Relaxed structures: Zn3Al

In Zn3Al, every Al atom was replaced by Ga or Ir. Each began in the structure of Zn3Al, and the atoms and the lattice relaxed within its symmetry.

Zn3Al (I4/mmm), relaxed in LDA (VASP):
{"group": "I4/mmm", "cell": {"a": 3.841, "c": 7.737}, "sites": [["Al", "2b", 0, 0, 0.5], ["Zn", "2a", 0, 0, 0], ["Zn", "4d", 0, 0.5, 0.25]]}

Zn3Al (I4/mmm), relaxed in TM (VASP):
{"group": "I4/mmm", "cell": {"a": 3.857, "c": 7.8}, "sites": [["Al", "2b", 0, 0, 0.5], ["Zn", "2a", 0, 0, 0], ["Zn", "4d", 0, 0.5, 0.25]]}

Zn3Al (I4/mmm), relaxed in MS2 (GPAW):
{"group": "I4/mmm", "cell": {"a": 3.877, "c": 7.794}, "sites": [["Al", "2b", 0, 0, 0.5], ["Zn", "2a", 0, 0, 0], ["Zn", "4d", 0, 0.5, 0.25]]}

Zn3Al (I4/mmm), relaxed in HSEsol (our DFT code):
{"group": "I4/mmm", "cell": {"a": 3.916, "c": 7.852}, "sites": [["Al", "2b", 0, 0, 0.5], ["Zn", "2a", 0, 0, 0], ["Zn", "4d", 0, 0.5, 0.25]]}

Zn3Ga (I4/mmm), unstable to distortion according to a learned potential, relaxed in r2SCAN (our DFT code):
{"group": "I4/mmm", "cell": {"a": 3.914, "c": 7.873}, "sites": [["Ga", "2b", 0, 0, 0.5], ["Zn", "2a", 0, 0, 0], ["Zn", "4d", 0, 0.5, 0.25]]}

Zn3Ga (I4/mmm), unstable to distortion according to a learned potential, relaxed in PBEsol (our DFT code):
{"group": "I4/mmm", "cell": {"a": 3.902, "c": 7.836}, "sites": [["Ga", "2b", 0, 0, 0.5], ["Zn", "2a", 0, 0, 0], ["Zn", "4d", 0, 0.5, 0.25]]}

Zn3Ga (I4/mmm), unstable to distortion according to a learned potential, relaxed in LDA (VASP):
{"group": "I4/mmm", "cell": {"a": 3.851, "c": 7.74}, "sites": [["Ga", "2b", 0, 0, 0.5], ["Zn", "2a", 0, 0, 0], ["Zn", "4d", 0, 0.5, 0.25]]}

Zn3Ga (I4/mmm), unstable to distortion according to a learned potential, relaxed in TM (VASP):
{"group": "I4/mmm", "cell": {"a": 3.865, "c": 7.805}, "sites": [["Ga", "2b", 0, 0, 0.5], ["Zn", "2a", 0, 0, 0], ["Zn", "4d", 0, 0.5, 0.25]]}

Zn3Ga (I4/mmm), unstable to distortion according to a learned potential, relaxed in MS2 (GPAW):
{"group": "I4/mmm", "cell": {"a": 3.89, "c": 7.804}, "sites": [["Ga", "2b", 0, 0, 0.5], ["Zn", "2a", 0, 0, 0], ["Zn", "4d", 0, 0.5, 0.25]]}

Zn3Ga (I4/mmm), unstable to distortion according to a learned potential, relaxed in HSE06 (our DFT code):
{"group": "I4/mmm", "cell": {"a": 3.981, "c": 8.019}, "sites": [["Ga", "2b", 0, 0, 0.5], ["Zn", "2a", 0, 0, 0], ["Zn", "4d", 0, 0.5, 0.25]]}

Zn3Ir (I4/mmm), relaxed in r2SCAN (our DFT code):
{"group": "I4/mmm", "cell": {"a": 3.672, "c": 8.057}, "sites": [["Ir", "2b", 0, 0, 0.5], ["Zn", "2a", 0, 0, 0], ["Zn", "4d", 0, 0.5, 0.25]]}

Zn3Ir (I4/mmm), relaxed in PBEsol (our DFT code):
{"group": "I4/mmm", "cell": {"a": 3.66, "c": 8.016}, "sites": [["Ir", "2b", 0, 0, 0.5], ["Zn", "2a", 0, 0, 0], ["Zn", "4d", 0, 0.5, 0.25]]}

Zn3Ir (I4/mmm), relaxed in LDA (VASP):
{"group": "I4/mmm", "cell": {"a": 3.631, "c": 7.964}, "sites": [["Ir", "2b", 0, 0, 0.5], ["Zn", "2a", 0, 0, 0], ["Zn", "4d", 0, 0.5, 0.25]]}

Zn3Ir (I4/mmm), relaxed in TM (VASP):
{"group": "I4/mmm", "cell": {"a": 3.664, "c": 7.989}, "sites": [["Ir", "2b", 0, 0, 0.5], ["Zn", "2a", 0, 0, 0], ["Zn", "4d", 0, 0.5, 0.25]]}

Zn3Ir (I4/mmm), relaxed in MS2 (GPAW):
{"group": "I4/mmm", "cell": {"a": 3.652, "c": 7.979}, "sites": [["Ir", "2b", 0, 0, 0.5], ["Zn", "2a", 0, 0, 0], ["Zn", "4d", 0, 0.5, 0.25]]}

Zn3Ir (I4/mmm), relaxed in HSEsol (our DFT code):
{"group": "I4/mmm", "cell": {"a": 3.649, "c": 8.051}, "sites": [["Ir", "2b", 0, 0, 0.5], ["Zn", "2a", 0, 0, 0], ["Zn", "4d", 0, 0.5, 0.25]]}

Zn3Ir (I4/mmm), relaxed in HSE06 (our DFT code):
{"group": "I4/mmm", "cell": {"a": 3.689, "c": 8.132}, "sites": [["Ir", "2b", 0, 0, 0.5], ["Zn", "2a", 0, 0, 0], ["Zn", "4d", 0, 0.5, 0.25]]}

Zn3Ir (I4/mmm), held on the lattice of Zn3Al, relaxed in r2SCAN (our DFT code):
{"group": "I4/mmm", "cell": {"a": 3.893, "c": 7.852}, "sites": [["Ir", "2b", 0, 0, 0.5], ["Zn", "2a", 0, 0, 0], ["Zn", "4d", 0, 0.5, 0.25]]}

Zn3Ir (I4/mmm), held on the lattice of Zn3Al, relaxed in PBEsol (our DFT code):
{"group": "I4/mmm", "cell": {"a": 3.885, "c": 7.825}, "sites": [["Ir", "2b", 0, 0, 0.5], ["Zn", "2a", 0, 0, 0], ["Zn", "4d", 0, 0.5, 0.25]]}

Zn3Ir (I4/mmm), held on the lattice of Zn3Al, relaxed in LDA (VASP):
{"group": "I4/mmm", "cell": {"a": 3.841, "c": 7.738}, "sites": [["Ir", "2b", 0, 0, 0.5], ["Zn", "2a", 0, 0, 0], ["Zn", "4d", 0, 0.5, 0.25]]}

Zn3Ir (I4/mmm), held on the lattice of Zn3Al, relaxed in TM (VASP):
{"group": "I4/mmm", "cell": {"a": 3.857, "c": 7.801}, "sites": [["Ir", "2b", 0, 0, 0.5], ["Zn", "2a", 0, 0, 0], ["Zn", "4d", 0, 0.5, 0.25]]}

Zn3Ir (I4/mmm), held on the lattice of Zn3Al, relaxed in MS2 (GPAW):
{"group": "I4/mmm", "cell": {"a": 3.877, "c": 7.794}, "sites": [["Ir", "2b", 0, 0, 0.5], ["Zn", "2a", 0, 0, 0], ["Zn", "4d", 0, 0.5, 0.25]]}

Zn3Ir (I4/mmm), held on the lattice of Zn3Al, relaxed in HSE06 (our DFT code):
{"group": "I4/mmm", "cell": {"a": 3.967, "c": 7.956}, "sites": [["Ir", "2b", 0, 0, 0.5], ["Zn", "2a", 0, 0, 0], ["Zn", "4d", 0, 0.5, 0.25]]}
